Relaxed structures from a DFT study of an adlayer of atomic H on Si-terminated PtSi(011) (axes b < a < c)

They can include metastable forms and reference structures, such as a clean host or a free molecule. Learned potentials proposed many of the starting structures, and made any amorphous part.

A slab (H12Pt48Si48), relaxed in rev-vdW-DF2 with the first 48 atoms held:
108
Lattice="13.2958 0 0 -5.9615 11.8844 0 0 0 22.5" pbc="T T F"
Si 6.135 1.099 6
Si 12.101 1.52 6
Si 1.321 4.07 6
Si 7.286 4.491 6
Si -3.494 7.041 6
Si 2.472 7.462 6
Si 4.988 10.012 6
Si -2.342 10.433 6
Pt 3.877 0.831 6.859
Pt 8.06 2.352 6.859
Pt -0.938 3.802 6.859
Pt 3.245 5.323 6.859
Pt 7.544 6.773 6.859
Pt -1.569 8.294 6.859
Pt 2.729 9.744 6.859
Pt 6.912 11.265 6.859
Pt 10.164 0.376 7.21
Pt 1.167 1.826 7.21
Pt 5.35 3.347 7.21
Pt 9.648 4.797 7.21
Pt 0.535 6.318 7.21
Pt 4.834 7.768 7.21
Pt -4.279 9.289 7.21
Pt 0.019 10.739 7.21
Si 7.906 0.108 8.069
Si 10.422 2.658 8.069
Si 3.091 3.079 8.069
Si 5.607 5.629 8.069
Si -1.723 6.051 8.069
Si 0.793 8.601 8.069
Si 6.758 9.022 8.069
Si -4.021 11.572 8.069
Si 4.608 0.151 9.099
Si 7.124 2.701 9.099
Si -0.206 3.122 9.099
Si 2.31 5.672 9.099
Si 8.275 6.093 9.099
Si -2.505 8.643 9.099
Si 3.461 9.065 9.099
Si 5.977 11.615 9.099
Pt 0.567 0.984 9.958
Pt 4.866 2.433 9.958
Pt 9.049 3.955 9.958
Pt 0.051 5.405 9.958
Pt 4.234 6.926 9.958
Pt 8.533 8.376 9.958
Pt -0.58 9.897 9.958
Pt 3.719 11.347 9.958
Pt 6.933 0.475 10.253
Pt 11.183 1.953 10.253
Pt 2.132 3.437 10.259
Pt 6.365 4.923 10.261
Pt -2.681 6.397 10.271
Pt 1.533 7.908 10.27
Pt 5.788 9.376 10.258
Pt -3.275 10.88 10.269
Si 2.87 1.291 11.118
Si 8.928 1.652 11.063
Si -1.928 4.251 11.11
Si 4.123 4.61 11.073
Si 6.53 7.23 11.07
Si -0.717 7.599 11.13
Si 1.702 10.212 11.078
Si 7.754 10.585 11.119
Si -0.443 1.191 12.289
Si 5.483 1.615 12.3
Si 8.027 4.161 12.279
Si 0.672 4.599 12.287
Si 3.212 7.116 12.287
Si 9.185 7.554 12.271
Si -1.589 10.093 12.3
Si 4.364 10.512 12.285
Pt 10.491 0.954 12.961
Pt 1.528 2.402 13.014
Pt 5.691 3.915 13.045
Pt 10.018 5.36 13.008
Pt 0.87 6.9 13.046
Pt 5.213 8.318 13.001
Pt -3.956 9.88 12.969
Pt 0.395 11.303 13.003
Pt 2.995 4.841 13.142
Pt 2.421 9.289 13.145
Pt 7.815 1.879 13.153
Pt 7.238 6.333 13.157
Pt 3.573 0.394 13.326
Pt -1.239 3.374 13.338
Pt -1.833 7.857 13.346
Pt 6.65 10.828 13.353
Si 9.751 3.137 14.089
Si 4.96 6.067 14.09
Si 7.481 8.644 14.076
Si 2.64 11.605 14.072
Si 1.289 0.199 14.158
Si 3.787 2.731 14.159
Si -0.993 5.704 14.166
Si 0.178 9.073 14.158
H -0.97 2.862 14.861
H -2.399 7.895 14.872
H 6.078 10.856 14.876
H -2.112 11.786 14.854
H 4.659 6.231 15.548
H 7.722 8.465 15.542
H 2.932 11.428 15.53
H 1.168 0.359 15.638
H 4.024 2.685 15.635
H 9.501 3.235 15.56
H -0.799 5.637 15.645
H 0.044 9.296 15.631

A slab (H12Pt48Si48), relaxed in rev-vdW-DF2 with the first 48 atoms held:
108
Lattice="13.2958 0 0 -5.9615 11.8844 0 0 0 22.5" pbc="T T F"
Si 6.135 1.099 6
Si 12.101 1.52 6
Si 1.321 4.07 6
Si 7.286 4.491 6
Si -3.494 7.041 6
Si 2.472 7.462 6
Si 4.988 10.012 6
Si -2.342 10.433 6
Pt 3.877 0.831 6.859
Pt 8.06 2.352 6.859
Pt -0.938 3.802 6.859
Pt 3.245 5.323 6.859
Pt 7.544 6.773 6.859
Pt -1.569 8.294 6.859
Pt 2.729 9.744 6.859
Pt 6.912 11.265 6.859
Pt 10.164 0.376 7.21
Pt 1.167 1.826 7.21
Pt 5.35 3.347 7.21
Pt 9.648 4.797 7.21
Pt 0.535 6.318 7.21
Pt 4.834 7.768 7.21
Pt -4.279 9.289 7.21
Pt 0.019 10.739 7.21
Si 7.906 0.108 8.069
Si 10.422 2.658 8.069
Si 3.091 3.079 8.069
Si 5.607 5.629 8.069
Si -1.723 6.051 8.069
Si 0.793 8.601 8.069
Si 6.758 9.022 8.069
Si -4.021 11.572 8.069
Si 4.608 0.151 9.099
Si 7.124 2.701 9.099
Si -0.206 3.122 9.099
Si 2.31 5.672 9.099
Si 8.275 6.093 9.099
Si -2.505 8.643 9.099
Si 3.461 9.065 9.099
Si 5.977 11.615 9.099
Pt 0.567 0.984 9.958
Pt 4.866 2.433 9.958
Pt 9.049 3.955 9.958
Pt 0.051 5.405 9.958
Pt 4.234 6.926 9.958
Pt 8.533 8.376 9.958
Pt -0.58 9.897 9.958
Pt 3.719 11.347 9.958
Pt -2.694 6.408 10.249
Pt 5.781 9.384 10.245
Pt 6.955 0.465 10.271
Pt 11.182 1.956 10.255
Pt 2.121 3.434 10.255
Pt 6.351 4.928 10.259
Pt 1.554 7.898 10.259
Pt -3.288 10.851 10.355
Si 2.86 1.291 11.069
Si 8.941 1.646 11.082
Si -1.963 4.266 11.074
Si 4.1 4.626 11.124
Si 6.535 7.234 11.057
Si -0.697 7.587 11.051
Si 1.729 10.2 11.118
Si 7.744 10.583 11.102
Si -0.446 1.171 12.286
Si 5.543 1.66 12.283
Si 8.057 4.172 12.297
Si 0.699 4.578 12.289
Si 3.219 7.11 12.299
Si 9.199 7.594 12.278
Si -1.552 10.127 12.257
Si 4.343 10.539 12.3
Pt 5.213 8.321 12.939
Pt 10.504 0.961 13.016
Pt 1.551 2.374 12.991
Pt 5.718 3.965 13.044
Pt 10.032 5.383 13.04
Pt 0.869 6.903 12.976
Pt 0.402 11.337 13.046
Pt -1.245 3.354 13.143
Pt 7.265 6.361 13.146
Pt -1.786 7.831 13.134
Pt 3.617 0.435 13.152
Pt 7.831 1.893 13.165
Pt -3.839 9.902 13.226
Pt 2.985 4.875 13.348
Pt 2.445 9.305 13.329
Pt 6.664 10.801 13.315
Si 1.303 0.191 14.131
Si 3.842 2.726 14.1
Si 9.795 3.129 14.108
Si -1.024 5.663 14.08
Si 5 6.111 14.132
Si 7.456 8.645 14.098
Si 0.151 9.098 14.09
Si 2.649 11.651 14.158
H -3.415 9.66 14.75
H 6.103 10.834 14.848
H 2.43 4.923 14.877
H 2.749 8.816 14.853
H -0.73 5.485 15.538
H 1.195 0.376 15.609
H 4.019 2.519 15.57
H 9.52 3.27 15.574
H 4.858 6.369 15.599
H 7.598 8.456 15.573
H -0.125 9.175 15.558
H 2.92 11.599 15.628

A slab (H12Pt48Si48), relaxed in rev-vdW-DF2 with the first 48 atoms held:
108
Lattice="13.2958 0 0 -5.9615 11.8844 0 0 0 22.5" pbc="T T F"
Si 6.135 1.099 6
Si 12.101 1.52 6
Si 1.321 4.07 6
Si 7.286 4.491 6
Si -3.494 7.041 6
Si 2.472 7.462 6
Si 4.988 10.012 6
Si -2.342 10.433 6
Pt 3.877 0.831 6.859
Pt 8.06 2.352 6.859
Pt -0.938 3.802 6.859
Pt 3.245 5.323 6.859
Pt 7.544 6.773 6.859
Pt -1.569 8.294 6.859
Pt 2.729 9.744 6.859
Pt 6.912 11.265 6.859
Pt 10.164 0.376 7.21
Pt 1.167 1.826 7.21
Pt 5.35 3.347 7.21
Pt 9.648 4.797 7.21
Pt 0.535 6.318 7.21
Pt 4.834 7.768 7.21
Pt -4.279 9.289 7.21
Pt 0.019 10.739 7.21
Si 7.906 0.108 8.069
Si 10.422 2.658 8.069
Si 3.091 3.079 8.069
Si 5.607 5.629 8.069
Si -1.723 6.051 8.069
Si 0.793 8.601 8.069
Si 6.758 9.022 8.069
Si -4.021 11.572 8.069
Si 4.608 0.151 9.099
Si 7.124 2.701 9.099
Si -0.206 3.122 9.099
Si 2.31 5.672 9.099
Si 8.275 6.093 9.099
Si -2.505 8.643 9.099
Si 3.461 9.065 9.099
Si 5.977 11.615 9.099
Pt 0.567 0.984 9.958
Pt 4.866 2.433 9.958
Pt 9.049 3.955 9.958
Pt 0.051 5.405 9.958
Pt 4.234 6.926 9.958
Pt 8.533 8.376 9.958
Pt -0.58 9.897 9.958
Pt 3.719 11.347 9.958
Pt 6.934 0.468 10.256
Pt 11.168 1.957 10.262
Pt 2.126 3.448 10.257
Pt 6.368 4.921 10.253
Pt -2.681 6.4 10.269
Pt 1.536 7.896 10.263
Pt 5.793 9.377 10.259
Pt -3.277 10.877 10.261
Si 2.853 1.297 11.076
Si 8.907 1.663 11.118
Si -1.927 4.249 11.104
Si 4.127 4.611 11.075
Si 6.535 7.228 11.064
Si -0.711 7.592 11.128
Si 1.719 10.2 11.064
Si 7.769 10.571 11.13
Si -0.433 1.167 12.3
Si 5.531 1.604 12.293
Si 8.048 4.135 12.287
Si 0.69 4.588 12.288
Si 3.223 7.104 12.293
Si 9.201 7.56 12.277
Si -1.58 10.063 12.297
Si 4.389 10.517 12.276
Pt 10.501 0.952 12.968
Pt 1.548 2.382 13.002
Pt 5.709 3.914 13.012
Pt 10.026 5.349 13
Pt 0.887 6.886 13.043
Pt 5.223 8.312 12.997
Pt -3.928 9.871 13.011
Pt 0.412 11.278 12.988
Pt 3.585 0.371 13.134
Pt 7.254 6.328 13.143
Pt 2.442 9.285 13.137
Pt 3.017 4.824 13.158
Pt -1.224 3.356 13.316
Pt 7.823 1.894 13.365
Pt -1.813 7.833 13.355
Pt 6.669 10.811 13.361
Si 3.798 2.675 14.088
Si 4.98 6.066 14.089
Si 7.495 8.629 14.086
Si 2.679 11.591 14.071
Si 1.345 0.157 14.155
Si 9.79 3.167 14.162
Si -0.979 5.681 14.159
Si 0.196 9.059 14.153
H -0.934 2.843 14.836
H 7.263 1.917 14.892
H -2.363 7.859 14.886
H 6.119 10.85 14.892
H 4.695 6.236 15.549
H 2.91 11.393 15.535
H 1.224 0.385 15.628
H 4.057 2.485 15.551
H 9.668 3.34 15.64
H -0.789 5.601 15.637
H 7.708 8.432 15.553
H 0.06 9.297 15.623

A slab (H16Pt48Si48), relaxed in rev-vdW-DF2 with the first 48 atoms held:
112
Lattice="13.2958 0 0 -5.9615 11.8844 0 0 0 22.5" pbc="T T F"
Si 6.135 1.099 6
Si 12.101 1.52 6
Si 1.321 4.07 6
Si 7.286 4.491 6
Si -3.494 7.041 6
Si 2.472 7.462 6
Si 4.988 10.012 6
Si -2.342 10.433 6
Pt 3.877 0.831 6.859
Pt 8.06 2.352 6.859
Pt -0.938 3.802 6.859
Pt 3.245 5.323 6.859
Pt 7.544 6.773 6.859
Pt -1.569 8.294 6.859
Pt 2.729 9.744 6.859
Pt 6.912 11.265 6.859
Pt 10.164 0.376 7.21
Pt 1.167 1.826 7.21
Pt 5.35 3.347 7.21
Pt 9.648 4.797 7.21
Pt 0.535 6.318 7.21
Pt 4.834 7.768 7.21
Pt -4.279 9.289 7.21
Pt 0.019 10.739 7.21
Si 7.906 0.108 8.069
Si 10.422 2.658 8.069
Si 3.091 3.079 8.069
Si 5.607 5.629 8.069
Si -1.723 6.051 8.069
Si 0.793 8.601 8.069
Si 6.758 9.022 8.069
Si -4.021 11.572 8.069
Si 4.608 0.151 9.099
Si 7.124 2.701 9.099
Si -0.206 3.122 9.099
Si 2.31 5.672 9.099
Si 8.275 6.093 9.099
Si -2.505 8.643 9.099
Si 3.461 9.065 9.099
Si 5.977 11.615 9.099
Pt 0.567 0.984 9.958
Pt 4.866 2.433 9.958
Pt 9.049 3.955 9.958
Pt 0.051 5.405 9.958
Pt 4.234 6.926 9.958
Pt 8.533 8.376 9.958
Pt -0.58 9.897 9.958
Pt 3.719 11.347 9.958
Pt 6.948 0.46 10.268
Pt 11.165 1.96 10.268
Pt 2.133 3.432 10.268
Pt 6.351 4.931 10.268
Pt -2.681 6.402 10.268
Pt 1.537 7.902 10.268
Pt 5.801 9.373 10.268
Pt -3.277 10.873 10.268
Si 2.891 1.279 11.112
Si 8.902 1.672 11.111
Si -1.923 4.25 11.112
Si 4.087 4.643 11.111
Si 6.558 7.221 11.112
Si -0.726 7.614 11.112
Si 1.744 10.192 11.112
Si 7.755 10.585 11.113
Si -0.464 1.172 12.273
Si 5.496 1.597 12.272
Si 8.018 4.143 12.273
Si 0.682 4.567 12.273
Si 3.203 7.114 12.273
Si 9.164 7.538 12.273
Si -1.612 10.085 12.273
Si 4.349 10.51 12.273
Pt 10.48 0.953 12.965
Pt 1.54 2.366 12.963
Pt 5.665 3.923 12.966
Pt 10.023 5.338 12.965
Pt 0.851 6.893 12.963
Pt 5.207 8.309 12.965
Pt -3.963 9.865 12.963
Pt 0.392 11.28 12.963
Pt 3.593 0.385 13.332
Pt 7.787 1.899 13.331
Pt -1.221 3.357 13.332
Pt 2.974 4.87 13.331
Pt 7.261 6.328 13.331
Pt -1.84 7.842 13.332
Pt 2.446 9.299 13.332
Pt 6.641 10.813 13.332
Si 1.298 0.173 14.138
Si 3.813 2.724 14.138
Si 9.781 3.143 14.138
Si -1.002 5.695 14.138
Si 4.966 6.115 14.138
Si 7.479 8.666 14.137
Si 0.151 9.087 14.138
Si 2.665 11.637 14.138
H 7.205 1.932 14.853
H -0.931 2.851 14.854
H 2.391 4.903 14.853
H 7.549 5.823 14.854
H -2.421 7.874 14.855
H 2.736 8.793 14.854
H 6.06 10.845 14.854
H -2.077 11.762 14.854
H 1.154 0.346 15.615
H 4.031 2.672 15.614
H 9.636 3.315 15.614
H -0.779 5.643 15.614
H 4.82 6.29 15.613
H 7.701 8.614 15.614
H 0.006 9.262 15.614
H 2.883 11.585 15.614

A slab (H16Pt48Si48), relaxed in rev-vdW-DF2 with the first 48 atoms held:
112
Lattice="13.2958 0 0 -5.9615 11.8844 0 0 0 22.5" pbc="T T F"
Si 6.135 1.099 6
Si 12.101 1.52 6
Si 1.321 4.07 6
Si 7.286 4.491 6
Si -3.494 7.041 6
Si 2.472 7.462 6
Si 4.988 10.012 6
Si -2.342 10.433 6
Pt 3.877 0.831 6.859
Pt 8.06 2.352 6.859
Pt -0.938 3.802 6.859
Pt 3.245 5.323 6.859
Pt 7.544 6.773 6.859
Pt -1.569 8.294 6.859
Pt 2.729 9.744 6.859
Pt 6.912 11.265 6.859
Pt 10.164 0.376 7.21
Pt 1.167 1.826 7.21
Pt 5.35 3.347 7.21
Pt 9.648 4.797 7.21
Pt 0.535 6.318 7.21
Pt 4.834 7.768 7.21
Pt -4.279 9.289 7.21
Pt 0.019 10.739 7.21
Si 7.906 0.108 8.069
Si 10.422 2.658 8.069
Si 3.091 3.079 8.069
Si 5.607 5.629 8.069
Si -1.723 6.051 8.069
Si 0.793 8.601 8.069
Si 6.758 9.022 8.069
Si -4.021 11.572 8.069
Si 4.608 0.151 9.099
Si 7.124 2.701 9.099
Si -0.206 3.122 9.099
Si 2.31 5.672 9.099
Si 8.275 6.093 9.099
Si -2.505 8.643 9.099
Si 3.461 9.065 9.099
Si 5.977 11.615 9.099
Pt 0.567 0.984 9.958
Pt 4.866 2.433 9.958
Pt 9.049 3.955 9.958
Pt 0.051 5.405 9.958
Pt 4.234 6.926 9.958
Pt 8.533 8.376 9.958
Pt -0.58 9.897 9.958
Pt 3.719 11.347 9.958
Pt 6.954 0.454 10.27
Pt 11.168 1.964 10.264
Pt 2.131 3.426 10.252
Pt 6.369 4.928 10.26
Pt -2.689 6.405 10.26
Pt 1.506 7.871 10.336
Pt 5.803 9.374 10.271
Pt -3.278 10.878 10.268
Si 4.11 4.626 11.047
Si 2.873 1.287 11.119
Si 8.903 1.675 11.107
Si -1.923 4.259 11.108
Si 6.558 7.225 11.114
Si -0.751 7.632 11.113
Si 1.747 10.178 11.144
Si 7.754 10.594 11.115
Si 3.204 7.182 12.239
Si -0.451 1.21 12.277
Si 5.481 1.601 12.291
Si 8.008 4.156 12.277
Si 0.668 4.603 12.259
Si 9.153 7.564 12.275
Si -1.605 10.107 12.279
Si 4.362 10.549 12.271
Pt 9.998 5.358 12.948
Pt 10.495 0.989 12.97
Pt 1.529 2.412 13.005
Pt 5.659 3.937 12.96
Pt 5.205 8.343 12.975
Pt -3.966 9.891 12.969
Pt 0.399 11.289 12.973
Pt 2.992 4.877 13.113
Pt 0.924 6.918 13.174
Pt 3.575 0.401 13.334
Pt 7.778 1.905 13.319
Pt -1.224 3.406 13.345
Pt 7.247 6.353 13.347
Pt -1.848 7.86 13.315
Pt 6.645 10.844 13.334
Pt 2.501 9.376 13.393
Si 3.769 2.748 14.13
Si 9.769 3.164 14.129
Si 4.943 6.114 14.065
Si 7.483 8.693 14.143
Si 0.151 9.114 14.149
Si 1.287 0.21 14.155
Si -1.073 5.724 14.178
Si 2.696 11.689 14.177
H 1.341 6.531 14.678
H 7.19 1.947 14.838
H -2.429 7.914 14.84
H -0.949 2.9 14.87
H 7.535 5.846 14.869
H 2.851 8.934 14.921
H 6.061 10.883 14.856
H -2.102 11.796 14.862
H 4.648 6.219 15.528
H 1.153 0.359 15.634
H 4.041 2.726 15.602
H 9.61 3.341 15.603
H 7.714 8.646 15.617
H -0.014 9.27 15.624
H -0.917 5.679 15.661
H 2.908 11.693 15.654

A slab (H16Pt48Si48), relaxed in rev-vdW-DF2 with the first 48 atoms held:
112
Lattice="13.2958 0 0 -5.9615 11.8844 0 0 0 22.5" pbc="T T F"
Si 6.135 1.099 6
Si 12.101 1.52 6
Si 1.321 4.07 6
Si 7.286 4.491 6
Si -3.494 7.041 6
Si 2.472 7.462 6
Si 4.988 10.012 6
Si -2.342 10.433 6
Pt 3.877 0.831 6.859
Pt 8.06 2.352 6.859
Pt -0.938 3.802 6.859
Pt 3.245 5.323 6.859
Pt 7.544 6.773 6.859
Pt -1.569 8.294 6.859
Pt 2.729 9.744 6.859
Pt 6.912 11.265 6.859
Pt 10.164 0.376 7.21
Pt 1.167 1.826 7.21
Pt 5.35 3.347 7.21
Pt 9.648 4.797 7.21
Pt 0.535 6.318 7.21
Pt 4.834 7.768 7.21
Pt -4.279 9.289 7.21
Pt 0.019 10.739 7.21
Si 7.906 0.108 8.069
Si 10.422 2.658 8.069
Si 3.091 3.079 8.069
Si 5.607 5.629 8.069
Si -1.723 6.051 8.069
Si 0.793 8.601 8.069
Si 6.758 9.022 8.069
Si -4.021 11.572 8.069
Si 4.608 0.151 9.099
Si 7.124 2.701 9.099
Si -0.206 3.122 9.099
Si 2.31 5.672 9.099
Si 8.275 6.093 9.099
Si -2.505 8.643 9.099
Si 3.461 9.065 9.099
Si 5.977 11.615 9.099
Pt 0.567 0.984 9.958
Pt 4.866 2.433 9.958
Pt 9.049 3.955 9.958
Pt 0.051 5.405 9.958
Pt 4.234 6.926 9.958
Pt 8.533 8.376 9.958
Pt -0.58 9.897 9.958
Pt 3.719 11.347 9.958
Pt 6.947 0.46 10.264
Pt 11.164 1.953 10.256
Pt 2.137 3.427 10.267
Pt 6.356 4.932 10.258
Pt 1.547 7.897 10.254
Pt 5.797 9.379 10.264
Pt -3.282 10.869 10.271
Pt -2.691 6.381 10.356
Si 2.895 1.274 11.123
Si 8.899 1.681 11.107
Si -1.915 4.236 11.106
Si 4.09 4.645 11.105
Si 6.547 7.229 11.09
Si -0.705 7.598 11.066
Si 1.742 10.196 11.113
Si 7.754 10.585 11.111
Si -0.44 1.173 12.27
Si 5.503 1.619 12.277
Si 8.052 4.185 12.296
Si 0.691 4.565 12.267
Si 3.197 7.131 12.27
Si 9.139 7.581 12.268
Si -1.611 10.155 12.267
Si 4.339 10.524 12.27
Pt 10.494 0.96 12.946
Pt 0.847 6.906 12.949
Pt 1.562 2.366 12.971
Pt 5.668 3.942 12.956
Pt 5.181 8.337 12.959
Pt -3.948 9.885 13.003
Pt 0.406 11.322 12.981
Pt -1.822 7.887 13.144
Pt 10.022 5.463 13.194
Pt 7.805 1.932 13.331
Pt -1.206 3.353 13.303
Pt 2.972 4.876 13.322
Pt 7.203 6.35 13.298
Pt 2.434 9.322 13.345
Pt 6.636 10.822 13.324
Pt 3.612 0.412 13.366
Si 1.302 0.174 14.143
Si -0.981 5.696 14.107
Si 4.934 6.144 14.131
Si 7.469 8.683 14.138
Si 0.132 9.094 14.075
Si 2.681 11.665 14.14
Si 3.836 2.748 14.151
Si 9.816 3.12 14.15
H -0.908 2.862 14.831
H 2.377 4.916 14.84
H 9.761 5.706 14.753
H 6.051 10.861 14.844
H 7.218 1.986 14.852
H 7.337 5.867 14.857
H 2.721 8.817 14.868
H -2.052 11.805 14.889
H -0.137 9.197 15.544
H 1.135 0.354 15.616
H 4.067 2.726 15.626
H 9.704 3.221 15.633
H -0.768 5.689 15.585
H 4.802 6.314 15.607
H 7.666 8.608 15.616
H 2.921 11.623 15.613

A slab (H16Pt48Si48), relaxed in rev-vdW-DF2 with the first 48 atoms held:
112
Lattice="13.2958 0 0 -5.9615 11.8844 0 0 0 22.5" pbc="T T F"
Si 6.135 1.099 6
Si 12.101 1.52 6
Si 1.321 4.07 6
Si 7.286 4.491 6
Si -3.494 7.041 6
Si 2.472 7.462 6
Si 4.988 10.012 6
Si -2.342 10.433 6
Pt 3.877 0.831 6.859
Pt 8.06 2.352 6.859
Pt -0.938 3.802 6.859
Pt 3.245 5.323 6.859
Pt 7.544 6.773 6.859
Pt -1.569 8.294 6.859
Pt 2.729 9.744 6.859
Pt 6.912 11.265 6.859
Pt 10.164 0.376 7.21
Pt 1.167 1.826 7.21
Pt 5.35 3.347 7.21
Pt 9.648 4.797 7.21
Pt 0.535 6.318 7.21
Pt 4.834 7.768 7.21
Pt -4.279 9.289 7.21
Pt 0.019 10.739 7.21
Si 7.906 0.108 8.069
Si 10.422 2.658 8.069
Si 3.091 3.079 8.069
Si 5.607 5.629 8.069
Si -1.723 6.051 8.069
Si 0.793 8.601 8.069
Si 6.758 9.022 8.069
Si -4.021 11.572 8.069
Si 4.608 0.151 9.099
Si 7.124 2.701 9.099
Si -0.206 3.122 9.099
Si 2.31 5.672 9.099
Si 8.275 6.093 9.099
Si -2.505 8.643 9.099
Si 3.461 9.065 9.099
Si 5.977 11.615 9.099
Pt 0.567 0.984 9.958
Pt 4.866 2.433 9.958
Pt 9.049 3.955 9.958
Pt 0.051 5.405 9.958
Pt 4.234 6.926 9.958
Pt 8.533 8.376 9.958
Pt -0.58 9.897 9.958
Pt 3.719 11.347 9.958
Pt 6.948 0.46 10.268
Pt 11.166 1.96 10.268
Pt 2.133 3.431 10.268
Pt 6.351 4.931 10.268
Pt -2.681 6.402 10.268
Pt 1.537 7.902 10.268
Pt 5.8 9.373 10.268
Pt -3.277 10.873 10.268
Si 2.891 1.279 11.111
Si 8.902 1.672 11.112
Si -1.924 4.25 11.112
Si 4.088 4.643 11.111
Si 6.558 7.221 11.112
Si -0.727 7.614 11.112
Si 1.744 10.192 11.112
Si 7.755 10.585 11.112
Si -0.464 1.171 12.273
Si 5.496 1.595 12.272
Si 8.017 4.142 12.273
Si 0.682 4.567 12.273
Si 3.203 7.114 12.273
Si 9.163 7.537 12.273
Si -1.611 10.084 12.273
Si 4.349 10.509 12.273
Pt 10.48 0.951 12.964
Pt 1.54 2.366 12.964
Pt 5.665 3.922 12.963
Pt 10.021 5.337 12.964
Pt 0.851 6.894 12.964
Pt 5.207 8.308 12.964
Pt -3.964 9.864 12.964
Pt 0.392 11.279 12.964
Pt 3.593 0.384 13.331
Pt 7.788 1.898 13.331
Pt -1.221 3.355 13.331
Pt 2.974 4.87 13.33
Pt 7.26 6.326 13.331
Pt -1.841 7.841 13.331
Pt 2.446 9.298 13.331
Pt 6.641 10.812 13.331
Si 1.298 0.172 14.137
Si 3.812 2.722 14.137
Si 9.78 3.143 14.137
Si -1.002 5.694 14.138
Si 4.965 6.114 14.137
Si 7.479 8.665 14.137
Si 0.151 9.085 14.138
Si 2.665 11.636 14.138
H 7.206 1.931 14.854
H -0.931 2.849 14.853
H 2.393 4.903 14.853
H 7.55 5.82 14.853
H -2.423 7.873 14.854
H 2.736 8.792 14.854
H 6.059 10.844 14.854
H -2.079 11.763 14.853
H 1.153 0.347 15.613
H 4.033 2.671 15.612
H 9.634 3.317 15.613
H -0.78 5.642 15.613
H 4.819 6.289 15.613
H 7.7 8.612 15.613
H 0.006 9.259 15.614
H 2.887 11.585 15.613

A slab (H20Pt48Si48), relaxed in rev-vdW-DF2 with the first 48 atoms held:
116
Lattice="13.2958 0 0 -5.9615 11.8844 0 0 0 22.5" pbc="T T F"
Si 6.135 1.099 6
Si 12.101 1.52 6
Si 1.321 4.07 6
Si 7.286 4.491 6
Si -3.494 7.041 6
Si 2.472 7.462 6
Si 4.988 10.012 6
Si -2.342 10.433 6
Pt 3.877 0.831 6.859
Pt 8.06 2.352 6.859
Pt -0.938 3.802 6.859
Pt 3.245 5.323 6.859
Pt 7.544 6.773 6.859
Pt -1.569 8.294 6.859
Pt 2.729 9.744 6.859
Pt 6.912 11.265 6.859
Pt 10.164 0.376 7.21
Pt 1.167 1.826 7.21
Pt 5.35 3.347 7.21
Pt 9.648 4.797 7.21
Pt 0.535 6.318 7.21
Pt 4.834 7.768 7.21
Pt -4.279 9.289 7.21
Pt 0.019 10.739 7.21
Si 7.906 0.108 8.069
Si 10.422 2.658 8.069
Si 3.091 3.079 8.069
Si 5.607 5.629 8.069
Si -1.723 6.051 8.069
Si 0.793 8.601 8.069
Si 6.758 9.022 8.069
Si -4.021 11.572 8.069
Si 4.608 0.151 9.099
Si 7.124 2.701 9.099
Si -0.206 3.122 9.099
Si 2.31 5.672 9.099
Si 8.275 6.093 9.099
Si -2.505 8.643 9.099
Si 3.461 9.065 9.099
Si 5.977 11.615 9.099
Pt 0.567 0.984 9.958
Pt 4.866 2.433 9.958
Pt 9.049 3.955 9.958
Pt 0.051 5.405 9.958
Pt 4.234 6.926 9.958
Pt 8.533 8.376 9.958
Pt -0.58 9.897 9.958
Pt 3.719 11.347 9.958
Pt 6.936 0.427 10.325
Pt 11.158 1.96 10.257
Pt 2.122 3.397 10.324
Pt 6.343 4.932 10.257
Pt -2.693 6.369 10.325
Pt 1.529 7.902 10.257
Pt 5.789 9.34 10.324
Pt -3.286 10.874 10.257
Si 2.928 1.274 11.09
Si 8.894 1.679 11.138
Si -1.886 4.245 11.089
Si 4.08 4.65 11.139
Si 6.596 7.216 11.09
Si -0.735 7.621 11.138
Si 1.781 10.187 11.089
Si 7.747 10.592 11.139
Si 5.565 1.639 12.245
Si 0.75 4.61 12.245
Si 9.232 7.581 12.246
Si 4.417 10.552 12.245
Si -0.386 1.229 12.269
Si 8.095 4.2 12.27
Si 3.281 7.171 12.269
Si -1.534 10.143 12.27
Pt 10.54 0.954 12.945
Pt 5.726 3.925 12.945
Pt 0.911 6.896 12.945
Pt -3.902 9.868 12.946
Pt 1.604 2.511 13.133
Pt 10.085 5.481 13.132
Pt 5.271 8.453 13.132
Pt 0.457 11.423 13.131
Pt 3.61 0.399 13.275
Pt -1.205 3.37 13.274
Pt 7.277 6.341 13.275
Pt 2.462 9.312 13.274
Pt 7.905 2.023 13.399
Pt 3.091 4.996 13.4
Pt -1.724 7.966 13.4
Pt 6.758 10.938 13.4
Si 3.89 2.759 14.123
Si -0.925 5.729 14.122
Si 7.557 8.701 14.122
Si 2.743 11.671 14.122
Si 1.4 0.195 14.198
Si 9.88 3.165 14.198
Si 5.066 6.138 14.198
Si 0.252 9.107 14.198
H 1.276 2.612 14.697
H 9.759 5.58 14.697
H 4.942 8.553 14.697
H 0.13 11.524 14.696
H -1.044 2.913 14.84
H 7.44 5.883 14.84
H 2.624 8.854 14.84
H -2.187 11.825 14.84
H 7.333 2.15 14.921
H 2.517 5.124 14.92
H -2.296 8.094 14.921
H 6.184 11.067 14.92
H 4.077 2.655 15.6
H -0.737 5.625 15.599
H 7.744 8.596 15.599
H 2.931 11.568 15.599
H 1.351 0.35 15.68
H 9.831 3.32 15.68
H 5.017 6.294 15.68
H 0.204 9.261 15.68
